Relaxed structures: P63/mmc MoS2(0001) on P42/mnm MnO2(110)

4 cells of MoS2(0001) on 2 of MnO2(110), with [1-100] along [001]; the film is strained by +4.1% and −2.4% in the plane and +0.2% along its normal. The learned potential PET-MAD placed the film on the substrate, for up to three pairs of terminations. DFT then relaxed up to 6 Å on each side of the interface, with the rest of the substrate held and the rest of the film rigid, and the same atoms of each slab alone.

The strained slab of P63/mmc MoS2(0001) alone (16 Mo and 32 S atoms), relaxed in r2SCAN+rVV10:
48
Lattice="5.7249 0 0 0 6.1953 0 0 0 35.84" pbc="T T F"
S 2.929 0.721 7.097
S 0.066 2.27 7.096
S 2.929 3.819 7.096
S 0.066 5.368 7.096
Mo 4.821 0.721 8.642
Mo 1.958 2.27 8.642
Mo 4.821 3.819 8.642
Mo 1.958 5.368 8.642
S 2.929 0.721 10.187
S 0.067 2.269 10.187
S 2.929 3.818 10.187
S 0.067 5.367 10.187
S 4.817 0.718 13.264
S 1.955 2.267 13.264
S 4.817 3.815 13.264
S 1.955 5.364 13.264
Mo 2.924 0.718 14.813
Mo 0.061 2.267 14.813
Mo 2.924 3.816 14.813
Mo 0.061 5.364 14.813
S 4.817 0.718 16.363
S 1.954 2.266 16.363
S 4.817 3.815 16.363
S 1.954 5.364 16.363
S 2.921 0.719 19.476
S 0.059 2.268 19.476
S 2.921 3.817 19.476
S 0.059 5.365 19.476
Mo 4.815 0.718 21.026
Mo 1.953 2.267 21.026
Mo 4.815 3.816 21.026
Mo 1.953 5.364 21.026
S 2.922 0.717 22.576
S 0.059 2.266 22.576
S 2.922 3.815 22.576
S 0.059 5.364 22.576
S 4.811 0.716 25.633
S 1.949 2.265 25.633
S 4.811 3.814 25.633
S 1.949 5.362 25.633
Mo 2.918 0.715 27.182
Mo 0.056 2.264 27.182
Mo 2.918 3.813 27.182
Mo 0.056 5.361 27.182
S 4.812 0.715 28.731
S 1.95 2.264 28.731
S 4.812 3.813 28.731
S 1.95 5.362 28.731
